Relaxed structures from a DFT study of Ni substituting for Si at the coincidence interface of Pnma NiSi(010) with two sheets of graphene

They can include metastable forms and reference structures, such as a clean host or a free molecule. Learned potentials proposed many of the starting structures, and made any amorphous part.

A slab (C84Ni65Si65), relaxed in r2SCAN+rVV10 with the first 58 atoms held:
214
Lattice="5.0979 5.5565 0 -10.1958 11.1131 0 0 0 31.92" pbc="T T F"
C -0.594 2.065 9.863
C 0.781 2.507 9.867
C -1.647 3.036 9.866
C 1.106 3.917 9.866
C -1.322 4.446 9.875
C 2.48 4.359 9.868
C 0.053 4.889 9.871
C -3.749 4.976 9.891
C -2.375 5.417 9.891
C 2.805 5.77 9.868
C -4.802 5.947 9.9
C 4.179 6.213 9.862
C 0.378 6.3 9.873
C 1.752 6.742 9.866
C -2.049 6.828 9.9
C -0.675 7.27 9.892
C -4.477 7.357 9.908
C -3.103 7.799 9.903
C -6.905 7.886 9.902
C 2.077 8.152 9.867
C -5.531 8.328 9.909
C -0.35 8.68 9.893
C -7.959 8.858 9.888
C 1.024 9.122 9.882
C -2.778 9.209 9.908
C -5.206 9.739 9.904
C -1.403 9.651 9.904
C -3.831 10.181 9.909
C -7.634 10.268 9.876
C -6.26 10.71 9.884
C -1.078 11.061 9.904
C -8.687 11.239 9.863
C -3.506 11.59 9.909
C -2.132 12.033 9.91
C -5.935 12.12 9.878
C -8.362 12.648 9.864
C -4.56 12.562 9.895
C -6.988 13.09 9.866
C -4.235 13.972 9.882
C -6.663 14.5 9.867
C -5.289 14.943 9.87
C -4.963 16.354 9.863
Si -2.741 3.088 13.341
Si 2.358 3.109 13.333
Si -0.199 5.089 13.341
Si -2.754 8.647 13.346
Si -7.851 8.66 13.332
Si -5.306 10.656 13.338
Si -0.206 10.655 13.345
Si -5.287 16.213 13.329
Ni 0.627 1.664 13.402
Ni -1.927 6.532 13.411
Ni 3.173 6.527 13.409
Ni -4.482 7.213 13.417
Ni 0.625 7.204 13.419
Ni -7.029 12.102 13.413
Ni -1.935 12.096 13.412
Ni -4.481 12.772 13.406
C 0.386 1.054 6.503
C -0.668 2.026 6.503
C 2.085 2.906 6.503
C -0.343 3.435 6.504
C 1.031 3.879 6.504
C -2.77 3.964 6.511
C -1.396 4.408 6.508
C 3.784 4.758 6.504
C -3.824 4.937 6.516
C 1.357 5.287 6.505
C 2.731 5.731 6.504
C -1.071 5.816 6.511
C -3.499 6.345 6.518
C 0.303 6.26 6.508
C -2.125 6.789 6.516
C -5.926 6.875 6.521
C 3.056 7.139 6.504
C -4.552 7.318 6.521
C 0.628 7.668 6.511
C -6.98 7.848 6.519
C 2.002 8.112 6.508
C -1.799 8.198 6.518
C -0.425 8.642 6.516
C -4.227 8.727 6.521
C -2.853 9.171 6.521
C -6.654 9.256 6.517
C -5.28 9.7 6.519
C -0.1 10.05 6.518
C -7.708 10.229 6.512
C -2.528 10.579 6.521
C -1.154 11.023 6.521
C -4.955 11.108 6.517
C -7.383 11.637 6.509
C -3.581 11.552 6.519
C -6.009 12.081 6.512
C -8.436 12.61 6.505
C -3.256 12.96 6.517
C -5.683 13.489 6.509
C -4.309 13.933 6.512
C -6.737 14.463 6.505
C -3.984 15.342 6.509
C -5.038 16.315 6.505
Si -0.929 2.232 14.947
Si -3.486 5.944 14.945
Si -6.044 7.806 14.944
Si -0.935 7.796 14.945
Si -3.491 11.515 14.947
Si -6.035 13.361 14.949
Ni 0.73 3.763 14.956
Ni -1.822 4.418 14.961
Ni 3.283 4.428 14.96
Si 1.618 5.945 14.952
Ni -4.38 9.329 14.954
Ni 0.728 9.318 14.954
Ni -6.929 9.99 14.956
Ni -1.83 9.982 14.956
Si -8.587 11.522 14.952
Ni -4.372 14.89 14.956
Ni 0.647 1.666 16.65
Si -2.769 3.155 16.61
Si 2.327 3.178 16.619
Si -0.218 5.013 16.616
Ni -1.902 6.523 16.631
Ni 3.2 6.529 16.646
Ni -4.461 7.213 16.634
Ni 0.646 7.206 16.639
Si -7.878 8.737 16.613
Si -2.778 8.713 16.599
Si -5.331 10.593 16.605
Si -0.229 10.579 16.602
Ni -7.004 12.102 16.648
Ni -1.907 12.096 16.635
Ni -4.458 12.784 16.641
Si -5.314 16.142 16.62
Si -0.947 2.244 18.304
Ni 0.737 3.753 18.306
Ni -1.819 4.422 18.282
Ni 3.288 4.441 18.303
Si -3.51 5.921 18.27
Si 1.6 5.936 18.295
Si -6.062 7.825 18.277
Si -0.96 7.799 18.279
Ni -4.372 9.322 18.271
Ni 0.728 9.302 18.276
Ni -6.92 10.007 18.29
Ni -1.827 9.986 18.267
Si -8.6 11.518 18.311
Si -3.507 11.503 18.279
Si -6.053 13.379 18.298
Ni -4.364 14.89 18.302
Si -2.776 3.155 19.947
Ni -1.926 6.514 19.923
Ni -4.467 7.202 19.918
Ni 0.633 7.204 19.938
Si -2.787 8.698 19.914
Si -5.313 10.602 19.941
Si -0.238 10.573 19.93
Ni -1.912 12.101 19.918
Ni -4.452 12.79 19.937
Ni 0.648 1.664 19.985
Si 2.341 3.181 19.98
Si -0.234 5.018 19.955
Ni 3.196 6.535 19.967
Si -7.866 8.744 19.964
Ni -6.996 12.115 19.968
Si -5.316 16.147 19.983
Ni -1.859 9.971 21.549
Ni 0.728 3.749 21.606
Ni -1.85 4.424 21.608
Si -3.545 5.929 21.614
Si 1.604 5.966 21.628
Si -6.026 7.831 21.576
Si -0.994 7.774 21.6
Ni -4.36 9.326 21.596
Ni 0.708 9.282 21.584
Ni -6.892 10.026 21.615
Si -3.497 11.536 21.622
Ni -4.358 14.899 21.635
Si -0.974 2.245 21.667
Ni 3.275 4.456 21.66
Si -8.575 11.53 21.67
Si -6.012 13.364 21.659
Si -0.227 5.042 23.235
Ni -1.976 6.501 23.245
Ni 0.599 7.23 23.229
Si -2.781 8.665 23.239
Si -0.379 10.5 23.185
Ni -1.9 12.158 23.173
Ni 0.645 1.647 23.337
Si 2.316 3.157 23.311
Ni -4.481 7.149 23.327
Si -7.824 8.737 23.29
Si -5.26 10.593 23.283
Ni -6.954 12.119 23.334
Ni -4.405 12.8 23.284
Si -5.341 16.172 23.327
Si -2.845 3.256 23.377
Ni 3.155 6.616 23.369
Ni 0.754 3.782 24.804
Ni 3.236 4.52 24.806
Ni 0.428 9.203 24.794
Ni -4.293 14.888 24.817
Si -0.995 2.427 24.91
Ni -1.724 4.615 24.894
Si -3.633 5.711 24.936
Ni -4.19 9.376 24.877
Ni -6.846 9.979 24.856
Si -8.571 11.422 24.936
Si 1.467 5.922 24.994
Si -6.006 7.937 25.009
Si -6.116 13.601 24.981
Si -3.064 11.464 25.093
Si -0.737 6.991 25.202
Ni -0.799 11.301 25.295
Ni -5.207 11.665 25.324
Si -1.834 9.232 25.435
